Relaxed structures from a DFT study of As on Ga's site at the I1 stacking fault on (0001) in GaN (P63mc)

They can include metastable forms and reference structures, such as a clean host or a free molecule. Learned potentials proposed many of the starting structures, and made any amorphous part.

A guest at one site (AsGa107N108), relaxed in r2SCAN:
216
Lattice="9.551 -5.5143 0 0 11.0286 0 -1.5918 0.9191 23.3344" pbc="T T T"
Ga 4.772 -2.752 -0.001
Ga 3.181 0.005 0.002
Ga 6.365 0.003 0
Ga 4.771 2.76 0.002
Ga 7.955 2.761 -0.001
Ga 6.364 5.517 -0.002
Ga 1.589 8.275 -0.002
N 7.94 -2.747 1.933
N 1.579 2.766 1.943
N -0.017 5.528 1.933
N 3.188 5.526 1.935
N -0.007 11.021 1.935
N 4.766 -2.747 1.95
N 3.177 0.011 1.958
N 6.36 0.006 1.953
N 4.764 2.76 1.958
N 7.947 2.763 1.951
N 6.359 5.519 1.951
N 1.585 8.279 1.951
Ga 6.357 -3.669 2.59
Ga 1.585 -0.912 2.592
Ga 4.77 -0.911 2.594
Ga 7.955 -0.915 2.59
Ga -0.025 1.836 2.556
Ga 6.359 1.842 2.594
Ga 3.165 1.851 2.598
Ga 1.583 4.621 2.556
Ga 4.768 4.6 2.592
Ga 7.951 4.601 2.59
Ga -0.009 7.36 2.59
Ga 3.177 7.359 2.59
N 7.956 -0.915 4.542
N -0.051 1.819 4.48
N 7.947 4.601 4.542
N 1.584 4.652 4.48
N -0.012 7.37 4.539
N 3.174 7.363 4.542
N 6.347 7.357 4.539
N 1.592 -0.905 4.553
N 4.768 -0.907 4.552
N 6.354 1.842 4.552
N 3.146 1.862 4.565
N 4.765 4.591 4.553
Ga 1.499 2.813 5.118
Ga 7.949 -2.756 5.191
Ga -0.011 0.014 5.172
Ga 3.181 0.02 5.176
Ga 6.369 0.001 5.187
Ga 4.758 2.752 5.176
Ga 7.951 2.769 5.183
Ga -0.004 5.525 5.191
Ga 3.167 5.519 5.172
Ga 6.356 5.521 5.181
Ga 1.582 8.281 5.181
Ga 4.763 8.276 5.183
N 1.093 3.047 6.902
N 7.838 -2.766 7.139
N 0.002 0.019 7.132
N 6.377 -0.004 7.141
N 7.953 2.796 7.136
N 3.17 5.506 7.132
N 6.341 5.498 7.138
N -0.051 5.627 7.139
N 1.595 8.305 7.138
N 4.74 8.26 7.136
N 3.252 -0.003 7.173
N 4.814 2.703 7.173
Ga -0.075 1.877 7.739
Ga 1.522 4.643 7.739
Ga 4.828 -0.956 7.797
Ga 1.589 -0.898 7.786
Ga 7.978 -0.928 7.755
Ga 6.427 1.814 7.797
As 3.163 1.852 7.799
Ga 4.757 4.59 7.786
Ga 7.954 4.618 7.777
Ga 3.163 7.348 7.777
Ga 6.311 7.333 7.784
Ga -0.01 7.413 7.784
N 1.618 -0.919 9.737
N 4.812 -0.948 9.745
N 7.984 -0.931 9.721
N 0.024 1.832 9.708
N 6.412 1.824 9.745
N 1.611 4.58 9.708
N 4.79 4.576 9.737
N 7.978 4.594 9.733
N 3.196 7.34 9.733
N 6.377 7.333 9.74
N 0.023 7.357 9.74
N 3.283 1.783 9.779
Ga 1.614 2.746 10.345
Ga 7.977 -2.768 10.356
Ga 3.225 -0.056 10.402
Ga 0.019 0.003 10.364
Ga 6.401 -0.018 10.377
Ga 4.847 2.752 10.402
Ga 7.993 2.759 10.383
Ga 0.02 5.506 10.356
Ga 3.192 5.499 10.364
Ga 6.384 5.503 10.376
Ga 4.792 8.244 10.383
Ga 1.612 8.265 10.376
N 7.979 -2.767 12.315
N 0.019 -0.006 12.32
N 3.207 -0.019 12.343
N 6.389 -0.011 12.328
N 1.619 2.743 12.302
N 4.805 2.749 12.343
N 7.981 2.752 12.333
N 0.02 5.505 12.315
N 3.2 5.503 12.32
N 6.385 5.503 12.329
N 1.612 8.264 12.329
N 4.793 8.258 12.333
Ga 7.978 -4.602 12.964
Ga 6.388 -1.851 12.967
Ga 1.611 0.91 12.964
Ga 4.799 0.907 12.975
Ga 7.982 0.91 12.967
Ga 0.022 3.665 12.953
Ga 3.203 3.667 12.964
Ga 6.394 3.671 12.983
Ga 1.609 6.423 12.964
Ga 4.792 6.419 12.97
Ga 0.022 9.186 12.97
Ga 3.203 9.173 12.983
N 7.974 -4.601 14.916
N 3.198 -1.847 14.928
N 6.383 -1.846 14.918
N 1.607 0.913 14.915
N 4.791 0.912 14.923
N 7.975 0.912 14.918
N 0.017 3.668 14.907
N 3.197 3.669 14.915
N 6.384 3.671 14.928
N 1.606 6.426 14.916
N 4.789 6.425 14.92
N 0.016 9.186 14.92
Ga 4.791 -2.766 15.561
Ga 7.976 -2.763 15.555
Ga 0.014 -0.005 15.558
Ga 3.197 -0.006 15.559
Ga 6.383 -0.007 15.559
Ga 1.606 2.751 15.556
Ga 4.789 2.751 15.559
Ga 7.976 2.75 15.561
Ga 0.015 5.506 15.555
Ga 3.196 5.507 15.558
Ga 6.382 5.51 15.561
Ga 1.605 8.263 15.561
N 4.785 -2.761 17.51
N 7.969 -2.76 17.507
N 0.009 -0.003 17.508
N 3.192 -0.003 17.509
N 6.377 -0.004 17.51
N 1.601 2.754 17.507
N 4.784 2.754 17.509
N 7.969 2.753 17.51
N 0.009 5.51 17.507
N 3.192 5.51 17.508
N 6.377 5.512 17.511
N 1.6 8.267 17.511
Ga 7.968 -4.598 18.15
Ga 3.192 -1.841 18.149
Ga 6.377 -1.842 18.149
Ga 1.6 0.917 18.149
Ga 4.783 0.916 18.149
Ga 7.969 0.915 18.149
Ga 0.009 3.673 18.149
Ga 3.192 3.673 18.149
Ga 6.375 3.673 18.149
Ga 1.6 6.429 18.15
Ga 4.783 6.43 18.149
Ga 0.009 9.188 18.149
N 7.963 -4.596 20.1
N 3.187 -1.837 20.099
N 6.37 -1.839 20.099
N 1.596 0.92 20.1
N 4.777 0.92 20.099
N 7.963 0.92 20.099
N 0.004 3.676 20.1
N 3.186 3.675 20.1
N 6.369 3.676 20.099
N 1.596 6.433 20.1
N 4.778 6.433 20.099
N 0.003 9.191 20.099
Ga 4.776 -2.758 20.738
Ga 7.962 -2.757 20.739
Ga 0.004 0 20.74
Ga 3.186 0.001 20.742
Ga 6.369 0.001 20.736
Ga 1.595 2.757 20.741
Ga 4.777 2.757 20.742
Ga 7.962 2.759 20.738
Ga 0.003 5.515 20.739
Ga 3.187 5.513 20.74
Ga 6.369 5.514 20.739
Ga 1.594 8.273 20.739
N 7.955 -2.755 22.689
N 0.001 0.003 22.69
N 3.181 0.005 22.694
N 6.362 0.005 22.684
N 1.59 2.76 22.692
N 4.771 2.76 22.694
N 7.956 2.765 22.688
N -0.002 5.52 22.689
N 3.183 5.514 22.69
N 6.362 5.516 22.689
N 1.589 8.277 22.689
N 4.769 8.273 22.688
Ga 6.359 -1.832 23.322
Ga 7.952 0.926 23.322
Ga -0.004 3.68 23.328
Ga 1.594 6.439 23.324
Ga 7.957 6.431 23.324

A guest at one site (AsGa107N108), relaxed in r2SCAN:
216
Lattice="9.551 -5.5143 0 0 11.0286 0 -1.5918 0.9191 23.3344" pbc="T T T"
Ga 0.004 0.004 -0.002
Ga 3.188 0.006 -0.001
Ga 1.598 2.76 -0.001
N 7.973 -2.751 1.948
N 4.784 -2.749 1.948
N 6.375 -0.006 1.933
N 4.79 2.767 1.94
N 7.98 2.768 1.93
N 0.01 5.52 1.948
N 3.181 5.527 1.933
N 6.386 5.529 1.93
N 1.603 8.282 1.948
N 0.009 0.007 1.951
N 3.192 0.012 1.955
N 1.605 2.761 1.955
Ga 6.378 -3.668 2.588
Ga 1.6 -0.91 2.591
Ga 4.784 -0.911 2.589
Ga 7.969 -0.913 2.587
Ga 0.01 1.843 2.591
Ga 6.394 1.836 2.554
Ga 3.204 1.851 2.595
Ga 1.602 4.601 2.589
Ga 4.786 4.622 2.554
Ga 7.965 4.6 2.588
Ga 0.012 7.36 2.588
Ga 3.192 7.36 2.587
N 6.381 -3.657 4.537
N 1.602 -0.906 4.55
N 7.973 -0.912 4.54
N 0.015 1.843 4.55
N 6.42 1.82 4.478
N 7.965 4.6 4.54
N 4.785 4.653 4.478
N 0.022 7.357 4.537
N 3.195 7.364 4.54
N 4.777 -0.904 4.551
N 3.223 1.863 4.562
N 1.604 4.592 4.551
Ga 4.87 2.813 5.115
Ga 4.787 -2.747 5.179
Ga 7.969 -2.745 5.181
Ga 0 0.002 5.185
Ga 3.188 0.021 5.174
Ga 6.38 0.015 5.17
Ga 1.611 2.753 5.174
Ga 7.971 2.759 5.189
Ga 0.013 5.522 5.179
Ga 3.202 5.52 5.17
Ga 6.373 5.526 5.189
Ga 1.606 8.276 5.181
N 5.275 3.047 6.9
N 4.774 -2.723 7.136
N 7.967 -2.717 7.134
N 6.367 0.02 7.13
N 8.082 2.749 7.136
N 0.028 5.499 7.136
N 3.199 5.507 7.13
N 6.42 5.627 7.136
N 1.629 8.261 7.134
N -0.008 11.026 7.139
N 3.117 -0.002 7.17
N 1.555 2.703 7.17
Ga 6.444 1.878 7.737
Ga 4.847 4.644 7.737
Ga 6.379 -3.615 7.782
Ga 4.781 -0.897 7.784
Ga 7.966 -0.895 7.774
Ga -0.058 1.814 7.795
As 3.206 1.852 7.797
Ga 1.612 4.591 7.784
Ga 7.942 4.587 7.752
Ga 0.057 7.334 7.782
Ga 3.206 7.349 7.774
Ga 1.541 10.074 7.795
N 4.751 -0.919 9.734
N 7.942 -0.92 9.73
N -0.043 1.825 9.742
N 6.345 1.833 9.706
N 1.579 4.577 9.734
N 4.758 4.581 9.706
N 7.936 4.584 9.718
N -0.008 7.334 9.737
N 3.173 7.34 9.73
N 6.346 7.358 9.737
N 1.557 10.081 9.742
N 3.086 1.783 9.778
Ga 4.754 2.747 10.343
Ga 7.927 -2.755 10.38
Ga 3.143 -0.056 10.4
Ga 6.35 0.004 10.361
Ga 7.942 2.747 10.354
Ga 1.522 2.753 10.4
Ga -0.015 5.504 10.373
Ga 3.177 5.5 10.361
Ga 6.349 5.507 10.354
Ga 1.576 8.245 10.38
Ga 4.757 8.266 10.373
Ga -0.033 11.012 10.374
N 7.939 -2.762 12.331
N 3.162 -0.018 12.341
N 6.349 -0.005 12.317
N 4.75 2.744 12.3
N 7.941 2.748 12.313
N 1.564 2.75 12.341
N -0.016 5.504 12.326
N 3.169 5.504 12.317
N 6.349 5.506 12.313
N 1.576 8.258 12.331
N 4.757 8.265 12.326
N -0.021 11.018 12.326
Ga 6.347 -1.842 12.967
Ga 1.57 0.908 12.972
Ga 4.758 0.91 12.962
Ga 7.942 0.913 12.962
Ga -0.025 3.672 12.98
Ga 3.166 3.668 12.962
Ga 6.347 3.666 12.951
Ga 1.577 6.42 12.968
Ga 4.76 6.424 12.962
Ga 7.938 6.425 12.965
Ga -0.019 9.179 12.965
Ga 3.166 9.173 12.981
N 6.353 -1.842 14.918
N 1.578 0.913 14.92
N 4.762 0.914 14.913
N 7.946 0.914 14.914
N -0.015 3.671 14.926
N 3.171 3.67 14.913
N 6.352 3.669 14.905
N 1.58 6.425 14.918
N 4.763 6.427 14.914
N 7.945 6.427 14.915
N -0.014 9.184 14.915
N 3.17 9.182 14.926
Ga 7.944 -2.763 15.558
Ga 3.172 -0.005 15.557
Ga 6.355 -0.004 15.556
Ga 1.58 2.752 15.557
Ga 4.763 2.752 15.554
Ga 7.944 2.752 15.552
Ga -0.013 5.511 15.559
Ga 3.172 5.508 15.556
Ga 6.354 5.506 15.553
Ga 1.577 8.264 15.559
Ga 4.764 8.264 15.559
Ga -0.014 11.022 15.556
N 7.951 -2.76 17.508
N 3.177 -0.002 17.507
N 6.36 -0.002 17.506
N 1.585 2.755 17.507
N 4.768 2.755 17.505
N 7.951 2.755 17.503
N -0.008 5.512 17.508
N 3.177 5.511 17.506
N 6.36 5.511 17.504
N 1.583 8.268 17.508
N 4.769 8.268 17.508
N -0.008 11.026 17.506
Ga 6.361 -1.84 18.147
Ga 1.585 0.917 18.147
Ga 4.769 0.917 18.147
Ga 7.952 0.918 18.146
Ga -0.007 3.674 18.147
Ga 3.177 3.674 18.147
Ga 6.361 3.673 18.146
Ga 1.585 6.431 18.148
Ga 4.769 6.43 18.146
Ga 7.952 6.431 18.146
Ga -0.008 9.189 18.146
Ga 3.177 9.188 18.146
N 7.959 -4.594 20.097
N 3.182 -1.837 20.096
N 6.367 -1.837 20.097
N 1.589 0.92 20.097
N 4.774 0.919 20.098
N 7.958 0.92 20.096
N -0.002 3.676 20.097
N 3.182 3.677 20.098
N 6.367 3.676 20.096
N 1.59 6.434 20.098
N 4.774 6.435 20.097
N -0.002 9.193 20.097
Ga 4.775 -2.754 20.736
Ga 7.959 -2.756 20.74
Ga -0.001 0.002 20.74
Ga 3.181 0.001 20.737
Ga 6.368 0.001 20.737
Ga 1.59 2.758 20.738
Ga 4.775 2.758 20.737
Ga 7.96 2.758 20.736
Ga -0.002 5.514 20.737
Ga 3.183 5.516 20.737
Ga 6.368 5.516 20.734
Ga 1.591 8.274 20.736
N 7.965 -2.753 22.692
N 4.78 -2.749 22.686
N 0.005 0.006 22.692
N 3.184 0.004 22.687
N 6.374 0.003 22.686
N 1.596 2.761 22.69
N 4.782 2.76 22.687
N 7.968 2.759 22.686
N 0.002 5.515 22.687
N 3.188 5.52 22.687
N 6.375 5.52 22.682
N 1.596 8.278 22.686
Ga 3.188 -1.833 23.33
Ga 6.373 -1.834 23.331
Ga 4.78 0.918 23.321
Ga 3.189 3.681 23.325
Ga 6.377 3.683 23.32
Ga -1.587 6.437 23.33
Ga 1.592 6.44 23.321
Ga 4.785 6.441 23.32
Ga 0.006 9.196 23.331

A guest at one site (AsGa107N108), relaxed in r2SCAN:
216
Lattice="9.551 -5.5143 0 0 11.0286 0 -1.5918 0.9191 23.3344" pbc="T T T"
Ga 7.956 -2.756 0.016
Ga 6.376 -0.005 0.02
Ga 9.548 0.002 0.016
Ga 7.963 2.759 0.016
Ga 3.184 5.524 0.02
Ga 6.371 5.516 0.016
Ga 9.543 5.509 0.02
Ga 1.592 8.267 0.016
Ga 4.776 8.267 0.016
N 3.184 0.002 1.942
N 1.594 2.756 1.942
N 4.775 2.756 1.942
N 7.956 -2.755 1.966
N 6.371 -0.002 1.969
N 7.963 2.76 1.966
N -0.003 5.516 1.966
N 3.184 5.517 1.969
N 6.372 5.516 1.966
N 1.593 8.267 1.966
N 4.775 8.267 1.966
N -0.002 11.027 1.969
Ga 6.368 -3.677 2.599
Ga 1.597 -0.917 2.584
Ga 4.771 -0.917 2.584
Ga 7.959 -0.919 2.601
Ga 0.005 1.841 2.585
Ga 3.184 1.838 2.578
Ga 6.364 1.841 2.584
Ga 1.592 4.59 2.585
Ga 4.777 4.59 2.584
Ga 7.96 4.595 2.601
Ga 0.001 7.352 2.599
Ga 3.184 7.352 2.601
N 1.594 -0.919 4.541
N 4.775 -0.919 4.541
N 0.001 1.839 4.543
N 3.185 1.837 4.538
N 6.367 1.839 4.541
N 1.592 4.594 4.543
N 4.777 4.594 4.541
N 6.367 -3.677 4.55
N 7.96 -0.919 4.551
N 7.959 4.595 4.551
N 0.001 7.353 4.55
N 3.184 7.353 4.551
Ga 4.776 -2.755 5.178
Ga 7.96 -2.758 5.177
Ga 0.002 0 5.173
Ga 3.185 0 5.172
Ga 6.366 0.001 5.174
Ga 1.594 2.756 5.171
Ga 4.776 2.756 5.172
Ga 7.958 2.756 5.178
Ga 0.001 5.514 5.177
Ga 3.185 5.513 5.173
Ga 6.366 5.513 5.178
Ga 1.592 8.273 5.178
N 4.776 -2.757 7.132
N 7.957 -2.758 7.131
N 3.185 -0.002 7.128
N 6.368 0 7.129
N 1.593 2.757 7.127
N 4.779 2.757 7.128
N 7.959 2.756 7.132
N -0.001 5.516 7.131
N 3.186 5.516 7.129
N 6.367 5.514 7.132
N 1.592 8.272 7.132
N 0 11.026 7.129
Ga 1.593 -0.919 7.762
Ga 4.778 -0.92 7.762
Ga 7.959 -0.919 7.761
Ga -0.002 1.836 7.753
Ga 3.187 1.836 7.753
Ga 6.369 1.836 7.762
Ga 1.593 4.598 7.753
Ga 4.776 4.594 7.762
Ga 7.958 4.594 7.762
Ga 0 7.355 7.763
Ga 3.184 7.355 7.762
Ga 6.365 7.351 7.763
N 1.593 -0.917 9.718
N 4.782 -0.922 9.718
N 7.961 -0.92 9.717
N -0.004 1.835 9.707
N 3.189 1.835 9.706
N 6.373 1.834 9.718
N 1.593 4.601 9.706
N 4.775 4.594 9.718
N 7.954 4.592 9.718
N 6.362 7.349 9.718
N 0.001 7.359 9.718
N 3.184 7.358 9.718
Ga 7.954 -2.762 10.339
Ga 3.191 -0.003 10.339
Ga 1.593 2.757 10.309
Ga 4.781 2.753 10.339
Ga 0.001 5.521 10.339
Ga 3.183 5.521 10.339
Ga -0.006 11.026 10.339
Ga 4.776 -2.757 10.356
Ga 6.371 -0.002 10.354
Ga 7.96 2.757 10.356
Ga 6.365 5.512 10.354
Ga 1.592 8.275 10.354
N 4.776 -2.757 12.317
N 7.954 -2.763 12.296
N 3.192 -0.002 12.296
N 6.371 -0.002 12.313
N 1.592 2.757 12.259
N 4.782 2.751 12.296
N 7.96 2.757 12.317
N 0.003 5.522 12.296
N 3.182 5.522 12.296
N 6.365 5.512 12.313
N 1.592 8.274 12.313
N -0.008 11.026 12.296
Ga 1.592 0.919 12.876
Ga 4.778 0.917 12.949
Ga 0.001 3.676 12.876
Ga 3.184 3.676 12.876
Ga 1.592 6.436 12.948
Ga 7.957 6.432 12.948
Ga 3.184 -1.836 12.953
Ga 6.37 -1.839 12.953
Ga 7.961 0.917 12.953
Ga 6.365 3.675 12.953
Ga 4.774 6.431 12.953
Ga 0.001 9.193 12.953
N 1.592 0.965 14.827
N 0.041 3.653 14.827
N 3.144 3.653 14.827
N 7.961 -4.595 14.905
N 3.18 -1.825 14.908
N 6.381 -1.841 14.908
N 4.775 0.92 14.905
N 7.969 0.908 14.908
N 6.354 3.673 14.908
N 1.592 6.432 14.905
N 4.767 6.423 14.908
N 0.005 9.203 14.908
Ga 4.776 -2.757 15.555
Ga 7.963 -2.766 15.56
Ga -0.005 0.007 15.56
Ga 3.19 0.007 15.561
Ga 6.369 -0.001 15.561
Ga 4.773 2.749 15.561
As 1.592 2.757 15.582
Ga 7.96 2.757 15.555
Ga 0.009 5.515 15.56
Ga 3.175 5.516 15.56
Ga 6.366 5.513 15.561
Ga 1.592 8.273 15.561
N 4.776 -2.757 17.499
N 7.97 -2.75 17.503
N 0.012 0.005 17.503
N 3.172 0.005 17.503
N 6.361 0.004 17.508
N 4.766 2.765 17.503
N 7.96 2.757 17.499
N -0.001 5.501 17.503
N 3.186 5.501 17.503
N 6.375 5.518 17.508
N 1.592 8.263 17.508
Ga 7.971 -4.589 18.164
Ga 6.367 -1.838 18.156
Ga 4.765 0.925 18.164
Ga 7.958 0.92 18.156
Ga 6.369 3.677 18.156
Ga 1.592 6.42 18.164
Ga 4.777 6.434 18.156
Ga 0 9.189 18.156
Ga 3.184 9.189 18.156
Ga 1.592 0.885 18.258
N 1.592 2.757 18.284
Ga -0.029 3.693 18.258
Ga 3.214 3.693 18.258
N 7.963 -4.593 20.112
N 6.352 -1.836 20.102
N 4.772 0.921 20.112
N 7.95 0.931 20.102
N 6.383 3.678 20.102
N 1.592 6.429 20.112
N 4.786 6.446 20.102
N -0.006 9.176 20.102
N 3.19 9.176 20.102
N 1.592 0.808 20.204
N -0.095 3.731 20.204
N 3.28 3.731 20.204
Ga 1.592 2.757 20.551
Ga 6.368 0 20.747
Ga 6.368 5.514 20.747
Ga 1.592 8.271 20.747
Ga 4.776 -2.757 20.751
Ga 7.929 -2.757 20.788
Ga 3.199 -0.026 20.787
Ga 4.806 2.757 20.787
Ga 7.96 2.757 20.751
Ga -0.015 5.54 20.788
Ga 3.199 5.54 20.788
Ga -0.015 11.002 20.788
N 1.592 2.757 22.635
N 4.776 -2.757 22.704
N 7.944 -2.766 22.73
N 3.2 -0.009 22.729
N 6.372 -0.003 22.701
N 4.792 2.748 22.729
N 7.96 2.757 22.704
N 0.001 5.532 22.73
N 3.184 5.532 22.729
N 6.363 5.511 22.701
N 1.592 8.276 22.701
N -0.015 11.02 22.729
Ga 1.592 0.939 23.305
Ga 0.018 3.666 23.305
Ga 3.167 3.666 23.305

A guest at one site (AsGa107N108), relaxed in r2SCAN:
216
Lattice="9.551 -5.5143 0 0 11.0286 0 -1.5918 0.9191 23.3344" pbc="T T T"
Ga 7.959 -2.746 0.001
Ga 0.002 0.01 0
Ga 6.366 0.009 0
Ga 9.55 0.013 0.001
Ga 1.592 2.768 0
Ga 4.776 2.768 -0.001
Ga 7.961 2.768 0.001
Ga 3.184 5.529 0.003
Ga 6.37 5.527 0.001
N 4.776 -2.752 1.948
N 3.184 0.005 1.948
N 4.775 2.762 1.95
N 1.592 8.277 1.948
N 7.96 -2.752 1.951
N 0.001 0.004 1.95
N 6.367 0.004 1.95
N 1.592 2.763 1.95
N 7.96 2.762 1.951
N 0 5.52 1.951
N 3.184 5.521 1.952
N 6.368 5.52 1.951
Ga 6.368 -3.671 2.59
Ga 1.593 -0.915 2.59
Ga 4.776 -0.915 2.59
Ga 7.96 -0.914 2.591
Ga 0.001 1.843 2.59
Ga 3.184 1.843 2.59
Ga 6.367 1.842 2.589
Ga 1.592 4.6 2.591
Ga 4.776 4.6 2.59
Ga 7.96 4.6 2.591
Ga 0.001 7.357 2.59
Ga 3.184 7.358 2.59
N 6.368 -3.678 4.539
N 4.777 -0.922 4.541
N 7.961 -0.92 4.541
N 0 1.837 4.54
N 3.184 1.837 4.54
N 6.367 1.836 4.539
N 1.592 4.594 4.541
N 4.774 4.594 4.541
N 7.959 4.593 4.541
N 0.001 7.349 4.54
N 3.184 7.35 4.54
N 1.593 10.107 4.541
Ga 7.959 -2.759 5.181
Ga 3.185 -0.002 5.179
Ga 6.369 -0.002 5.179
Ga 1.592 2.756 5.18
Ga 4.776 2.755 5.181
Ga 7.959 2.752 5.179
Ga 0.001 5.512 5.184
Ga 3.183 5.512 5.184
Ga 6.366 5.513 5.179
Ga 1.592 8.268 5.18
Ga 4.776 8.267 5.18
Ga 0 11.027 5.179
N 7.959 -2.764 7.132
N 3.187 -0.008 7.129
N 6.372 -0.007 7.129
N 1.592 2.75 7.13
N 7.959 2.743 7.129
N 4.777 2.75 7.131
N 0.002 5.505 7.136
N 3.182 5.505 7.136
N 6.363 5.507 7.129
N 1.592 8.26 7.13
N 4.776 8.258 7.129
N -0.002 11.02 7.129
Ga 4.782 -0.932 7.761
Ga 7.961 -0.927 7.775
Ga 0 1.831 7.769
Ga 3.184 1.831 7.769
Ga 6.366 1.828 7.774
Ga 1.592 4.585 7.779
Ga 4.774 4.587 7.775
Ga 7.953 4.582 7.76
Ga 0.001 7.343 7.775
Ga 3.184 7.343 7.776
Ga 6.369 7.343 7.774
Ga 1.592 10.098 7.763
N 4.791 -0.944 9.704
N 7.964 -0.932 9.729
N 0.001 1.825 9.719
N 3.184 1.825 9.719
N 6.361 1.822 9.727
N 1.592 4.576 9.735
N 4.772 4.582 9.729
N 7.945 4.57 9.703
N 0 7.339 9.728
N 3.184 7.339 9.728
N 6.374 7.336 9.727
N 1.592 10.094 9.709
Ga 3.199 -0.025 10.329
Ga -0.015 11.003 10.329
Ga 7.965 -2.771 10.366
Ga 6.367 -0.017 10.362
Ga 1.592 2.733 10.369
Ga 4.771 2.744 10.366
Ga 7.955 2.741 10.364
Ga 0.002 5.502 10.369
Ga 3.182 5.502 10.369
Ga 6.369 5.497 10.362
Ga 1.592 8.263 10.368
Ga 4.781 8.256 10.364
N 7.972 -2.768 12.33
N 3.226 -0.039 12.254
N 6.37 -0.019 12.317
N 1.592 2.71 12.339
N 4.763 2.746 12.33
N 7.95 2.734 12.315
N 0.005 5.498 12.328
N 3.18 5.498 12.329
N 6.366 5.495 12.317
N 4.786 8.249 12.315
N 1.592 8.262 12.321
N -0.042 10.99 12.254
Ga 1.592 0.807 12.895
Ga 4.77 0.898 12.949
Ga 7.966 6.413 12.949
Ga 6.371 -1.856 12.96
Ga 7.954 0.902 12.961
Ga 0.015 3.66 12.956
Ga 3.169 3.66 12.956
Ga 6.365 3.659 12.96
Ga 1.592 6.43 12.966
Ga 4.781 6.417 12.961
Ga -0.006 9.177 12.969
Ga 3.19 9.177 12.969
N 1.592 0.341 14.679
N 6.396 -1.856 14.917
N 4.76 0.907 14.909
N 7.93 0.89 14.914
N 6.339 3.658 14.917
N 1.592 6.439 14.92
N 4.805 6.404 14.914
N 7.975 6.421 14.909
N -0.069 9.087 14.917
N 3.253 9.087 14.917
N 0.03 3.732 14.951
N 3.154 3.732 14.951
Ga 3.189 -0.088 15.517
Ga 1.592 8.288 15.534
Ga -0.005 10.94 15.517
Ga 7.974 -2.775 15.564
Ga 6.352 -0.02 15.555
As 1.592 2.727 15.579
Ga 4.761 2.739 15.564
Ga 7.914 2.715 15.562
Ga 6.383 5.494 15.555
Ga -0.006 5.573 15.575
Ga 3.191 5.573 15.576
Ga 4.821 8.229 15.562
N 4.789 -2.743 17.517
N 7.97 -2.739 17.514
N 0.005 0.021 17.487
N 3.179 0.02 17.487
N 6.362 0.014 17.51
N 4.766 2.776 17.514
N 7.947 2.772 17.517
N 6.374 5.528 17.51
N -0.008 5.555 17.522
N 3.192 5.555 17.523
N 1.592 8.294 17.5
N 1.592 2.865 17.56
Ga 7.969 -4.583 18.144
Ga 3.185 -1.821 18.137
Ga 1.592 0.94 18.126
Ga 4.766 0.931 18.144
Ga 0 9.208 18.137
Ga 6.37 -1.822 18.154
Ga 7.944 0.944 18.161
Ga -0.03 3.735 18.181
Ga 3.214 3.735 18.181
Ga 6.366 3.693 18.154
Ga 1.592 6.466 18.158
Ga 4.791 6.458 18.161
N 7.961 -4.578 20.098
N 3.184 -1.82 20.094
N 6.369 -1.821 20.105
N 1.592 0.946 20.081
N 4.774 0.936 20.098
N 7.956 0.937 20.11
N -0.008 3.701 20.12
N 3.192 3.701 20.12
N 6.366 3.693 20.105
N 1.592 6.453 20.108
N 4.78 6.451 20.11
N 0 9.209 20.094
Ga 4.775 -2.737 20.742
Ga 7.955 -2.744 20.75
Ga 0.003 0.018 20.734
Ga 3.182 0.018 20.734
Ga 6.364 0.016 20.745
Ga 1.592 2.779 20.739
Ga 4.78 2.77 20.75
Ga 7.96 2.777 20.742
Ga 6.371 5.53 20.745
Ga 1.592 8.293 20.739
Ga -0.002 5.54 20.754
Ga 3.186 5.54 20.754
N 4.775 -2.744 22.693
N 7.959 -2.747 22.698
N 0.002 0.013 22.687
N 3.182 0.013 22.687
N 6.366 0.012 22.695
N 1.592 2.769 22.691
N 4.777 2.767 22.698
N 7.96 2.77 22.693
N 0 5.529 22.701
N 3.184 5.529 22.701
N 6.369 5.526 22.695
N 1.592 8.285 22.691
Ga 3.183 -1.825 23.332
Ga 1.592 0.931 23.332
Ga 0.001 9.203 23.332
